Relaxed structures: C2/m TaAs2(20-1) on P42/mnm FeF2(110)

2 cells of TaAs2(20-1) on 2 of FeF2(110), with [010] along [001]; the film is strained by −2.2% and −4.0% in the plane and +1.6% along its normal. The learned potential PET-MAD placed the film on the substrate, for up to three pairs of terminations. DFT then relaxed up to 6 Å on each side of the interface, with the rest of the substrate held and the rest of the film rigid, and the same atoms of each slab alone.

The interface (24 As, 56 F, 28 Fe and 12 Ta atoms), relaxed in r2SCAN+rVV10:
120
Lattice="3.3305 0 0 0 13.0624 0 0 0 50.4" pbc="T T F"
F 0.017 3.262 7.397
F 0.017 9.793 7.397
F 1.673 1.203 8.51
Fe 1.68 3.268 8.453
F 1.675 5.334 8.503
F 1.673 7.734 8.51
Fe 1.68 9.799 8.453
F 1.675 11.865 8.503
Fe 0.009 0.003 8.708
Fe 0.009 6.534 8.708
F 3.328 3.274 9.89
F 3.328 9.805 9.89
F 0.003 6.526 10.645
F 0.003 13.057 10.645
Fe 3.329 3.266 11.839
Fe 3.329 9.797 11.839
Fe 1.667 0 11.925
F 1.664 1.973 11.882
F 1.664 4.559 11.881
Fe 1.667 6.531 11.925
F 1.664 8.504 11.882
F 1.664 11.09 11.881
F 0 0 13.153
F 0 6.531 13.153
F 0 3.266 13.823
F 0 9.797 13.823
Fe 0 0 15.121
F 1.665 1.298 15.121
Fe 1.665 3.266 15.121
F 1.665 5.233 15.121
Fe 0 6.531 15.121
F 1.665 7.829 15.121
Fe 1.665 9.797 15.121
F 1.665 11.764 15.121
F 0 3.266 16.419
F 0 9.797 16.419
F 0 0 17.088
F 0 6.531 17.088
Fe 1.665 0 18.386
F 1.665 1.968 18.386
Fe 0 3.266 18.386
F 1.665 4.564 18.386
Fe 1.665 6.531 18.386
F 1.665 8.499 18.386
Fe 0 9.797 18.386
F 1.665 11.095 18.386
F 0 0 19.684
F 0 6.531 19.684
F 0 3.266 20.354
F 0 9.797 20.354
Fe 0 0 21.652
F 1.665 1.298 21.652
Fe 1.665 3.266 21.652
F 1.665 5.233 21.652
Fe 0 6.531 21.652
F 1.665 7.829 21.652
Fe 1.665 9.797 21.652
F 1.665 11.764 21.652
F 0 3.266 22.95
F 0 9.797 22.95
F 0 0 23.62
F 0 6.531 23.62
F 1.727 1.965 24.849
F 1.607 8.496 24.849
Fe 0.062 3.257 24.905
F 1.727 4.559 24.888
Fe 3.272 9.788 24.905
F 1.607 11.091 24.887
Fe 1.667 -0.001 25.003
Fe 1.664 6.53 25.003
F 0.002 0.038 26.212
F 0 6.568 26.211
F 0.27 3.208 26.842
F 3.064 9.736 26.842
F 1.837 5.259 27.9
F 1.494 11.79 27.901
F 1.827 1.312 27.966
F 1.504 7.843 27.966
Fe 2.034 3.289 28.132
Fe 1.3 9.821 28.133
Fe 0.066 0.065 28.407
Fe 3.266 6.596 28.405
F 0.497 3.623 29.387
F 2.838 10.151 29.387
As 2.511 1.667 30.898
As 2.52 5.701 30.855
As 0.825 8.198 30.899
As 0.815 12.233 30.855
Ta 0.803 3.662 31.572
Ta 2.533 10.194 31.573
Ta 0.847 6.356 32.834
Ta 2.489 12.887 32.834
As 0.826 1.758 33.371
As 2.51 8.289 33.371
As 2.499 4.414 33.592
As 0.836 10.945 33.592
As 0.834 6.129 35.527
As 2.501 12.66 35.527
As 0.837 2.319 35.725
As 2.502 8.85 35.725
Ta 2.5 4.208 36.356
Ta 0.835 10.739 36.356
Ta 0.835 0.379 37.488
Ta 2.501 6.91 37.488
As 2.501 2.264 38.118
As 0.835 8.796 38.118
As 0.837 5.013 38.336
As 2.502 11.544 38.336
As 0.833 0.143 40.194
As 2.498 6.675 40.194
As 2.497 2.876 40.416
As 0.832 9.407 40.416
Ta 0.833 4.758 41.063
Ta 2.498 11.289 41.063
Ta 2.495 0.95 42.148
Ta 0.83 7.481 42.148
As 0.833 2.803 42.902
As 2.498 9.334 42.902
As 2.498 5.597 43.071
As 0.832 12.128 43.071

The strained slab of C2/m TaAs2(20-1) alone (24 As and 12 Ta atoms), relaxed in r2SCAN+rVV10:
36
Lattice="3.3305 0 0 0 13.0624 0 0 0 25.6" pbc="T T F"
As 2.499 1.846 6.667
As 2.5 5.653 6.663
As 0.834 8.377 6.668
As 0.834 12.185 6.663
Ta 0.834 3.704 7.54
Ta 2.499 10.236 7.54
Ta 0.834 6.434 8.655
Ta 2.499 12.966 8.656
As 0.834 1.791 9.261
As 2.499 8.322 9.26
As 2.499 4.51 9.491
As 0.834 11.041 9.491
As 0.833 6.18 11.385
As 2.499 12.711 11.385
As 0.835 2.38 11.601
As 2.5 8.911 11.601
Ta 2.498 4.269 12.232
Ta 0.833 10.8 12.232
Ta 0.834 0.44 13.364
Ta 2.499 6.971 13.364
As 2.499 2.325 13.994
As 0.834 8.857 13.994
As 0.835 5.074 14.212
As 2.5 11.605 14.212
As 0.831 0.204 16.07
As 2.497 6.736 16.07
As 2.495 2.937 16.291
As 0.83 9.468 16.291
Ta 0.831 4.819 16.939
Ta 2.497 11.35 16.939
Ta 2.493 1.011 18.024
Ta 0.828 7.542 18.024
As 0.831 2.864 18.778
As 2.496 9.395 18.778
As 2.496 5.658 18.947
As 0.831 12.189 18.947
